Relaxed structures: Pm-3m NbIr3(110) on Fm-3m ThO2(110)

1 cell of NbIr3(110) on 1 of ThO2(110), with [001] along [1-10]; the film is strained by +1.7% and +1.7% in the plane and −0.6% along its normal. The learned potential PET-MAD placed the film on the substrate, for up to three pairs of terminations. DFT then relaxed up to 6 Å on each side of the interface, with the rest of the substrate held and the rest of the film rigid, and the same atoms of each slab alone.

The interface (15 Ir, 5 Nb, 20 O and 10 Th atoms), relaxed in r2SCAN+rVV10:
50
Lattice="3.9524 0 0 0 5.5896 0 0 0 46.08" pbc="T T F"
O 0 1.472 7.08
O 0 4.104 7.083
Th 1.982 2.789 7.186
Th 0.002 5.585 8.857
O 1.979 1.411 8.982
O 1.977 4.168 8.983
O 3.951 1.395 10.957
Th 1.978 2.793 10.976
O 3.952 4.188 10.955
Th 0 0 12.926
O 1.976 1.397 12.926
O 1.976 4.192 12.926
O 0 1.397 14.902
Th 1.976 2.795 14.902
O 0 4.192 14.902
Th 0 0 16.878
O 1.976 1.397 16.878
O 1.976 4.192 16.878
O 0 1.397 18.855
Th 1.976 2.795 18.855
O 0 4.192 18.855
Th 0 0.003 20.826
O 1.976 1.411 20.84
O 1.976 4.21 20.817
O 0 4.153 22.744
Th 1.976 2.833 22.811
O 0 1.371 22.867
O 1.976 4.446 24.527
Th 3.952 5.56 24.748
O 1.976 1.638 24.938
Nb 1.975 2.031 26.882
Ir 1.975 4.749 27.068
Ir 3.952 0.65 28.082
Ir 3.952 3.338 28.121
Ir 1.975 1.973 29.603
Nb 1.975 4.791 29.579
Ir 3.951 0.585 30.925
Ir 3.951 3.381 30.927
Nb 1.975 1.985 32.298
Ir 1.975 4.78 32.298
Ir 3.951 0.588 33.667
Ir 3.952 3.383 33.663
Ir 1.975 1.987 35.021
Nb 1.976 4.783 35.057
Ir 3.95 0.59 36.376
Ir 3.952 3.379 36.377
Ir 1.977 4.782 37.728
Nb 1.978 1.993 37.846
Ir 0.003 0.618 38.983
Ir 0 3.359 38.983

The strained slab of Pm-3m NbIr3(110) alone (15 Ir and 5 Nb atoms), relaxed in r2SCAN+rVV10:
20
Lattice="3.9524 0 0 0 5.5896 0 0 0 25.6" pbc="T T F"
Nb 1.973 2.041 6.824
Ir 1.972 4.834 6.821
Ir 3.949 0.656 7.908
Ir 3.948 3.42 7.907
Ir 1.973 2.038 9.361
Nb 1.974 4.836 9.397
Ir 3.949 0.645 10.729
Ir 3.949 3.434 10.728
Nb 1.973 2.039 12.107
Ir 1.973 4.835 12.107
Ir 3.949 0.642 13.476
Ir 3.95 3.438 13.472
Ir 1.974 2.041 14.83
Nb 1.974 4.838 14.866
Ir 3.948 0.644 16.185
Ir 3.95 3.433 16.186
Ir 1.976 4.837 17.537
Nb 1.976 2.047 17.655
Ir 0.001 0.672 18.792
Ir 3.951 3.413 18.792

The interface (15 Ir, 5 Nb, 20 O and 10 Th atoms), relaxed in r2SCAN+rVV10:
50
Lattice="3.9524 0 0 0 5.5896 0 0 0 44.8" pbc="T T F"
O 0 1.472 6.501
O 0 4.104 6.504
Th 1.982 2.789 6.607
Th 0.002 5.585 8.278
O 1.979 1.411 8.403
O 1.977 4.168 8.404
O 3.951 1.395 10.378
Th 1.978 2.793 10.397
O 3.952 4.188 10.376
Th 0 0 12.347
O 1.976 1.397 12.347
O 1.976 4.192 12.347
O 0 1.397 14.323
Th 1.976 2.795 14.323
O 0 4.192 14.323
Th 0 0 16.299
O 1.976 1.397 16.299
O 1.976 4.192 16.299
O 0 1.397 18.276
Th 1.976 2.795 18.276
O 0 4.192 18.276
Th 0 0.001 20.24
O 1.976 1.397 20.249
O 1.976 4.193 20.25
O 0 1.392 22.228
Th 1.977 2.797 22.246
O 0 4.202 22.228
O 1.976 1.38 24.142
O 1.976 4.218 24.141
Th 0.001 0.003 24.152
Ir 1.98 1.444 26.257
Ir 1.98 4.156 26.258
Nb 0.002 2.801 27.502
Ir 0.003 0.006 27.564
Ir 1.98 1.413 28.912
Ir 1.98 4.189 28.913
Nb 0.003 0.006 30.241
Ir 0.003 2.801 30.277
Ir 1.98 1.403 31.634
Ir 1.979 4.197 31.638
Ir 0.003 0.006 33.002
Nb 0.003 2.8 33.002
Ir 1.98 1.401 34.373
Ir 1.981 4.196 34.371
Nb 0.002 0.006 35.733
Ir 0.002 2.798 35.74
Ir 1.98 1.414 37.187
Ir 1.98 4.18 37.189
Nb 0.004 2.802 38.299
Ir 0.004 5.588 38.298

The strained slab of Pm-3m NbIr3(110) alone (15 Ir and 5 Nb atoms), relaxed in r2SCAN+rVV10:
20
Lattice="3.9524 0 0 0 5.5896 0 0 0 25.6" pbc="T T F"
Ir 1.982 1.447 6.811
Ir 1.981 4.168 6.811
Nb 0.005 2.808 7.98
Ir 0.006 0.013 8.063
Ir 1.982 1.401 9.434
Ir 1.982 4.214 9.434
Nb 0.005 0.013 10.752
Ir 0.006 2.807 10.783
Ir 1.982 1.41 12.126
Ir 1.981 4.204 12.13
Ir 0.005 0.012 13.495
Nb 0.005 2.806 13.495
Ir 1.982 1.407 14.866
Ir 1.983 4.202 14.864
Nb 0.004 0.012 16.225
Ir 0.004 2.804 16.232
Ir 1.982 1.42 17.68
Ir 1.982 4.186 17.681
Ir 0.006 0.005 18.791
Nb 0.006 2.808 18.792
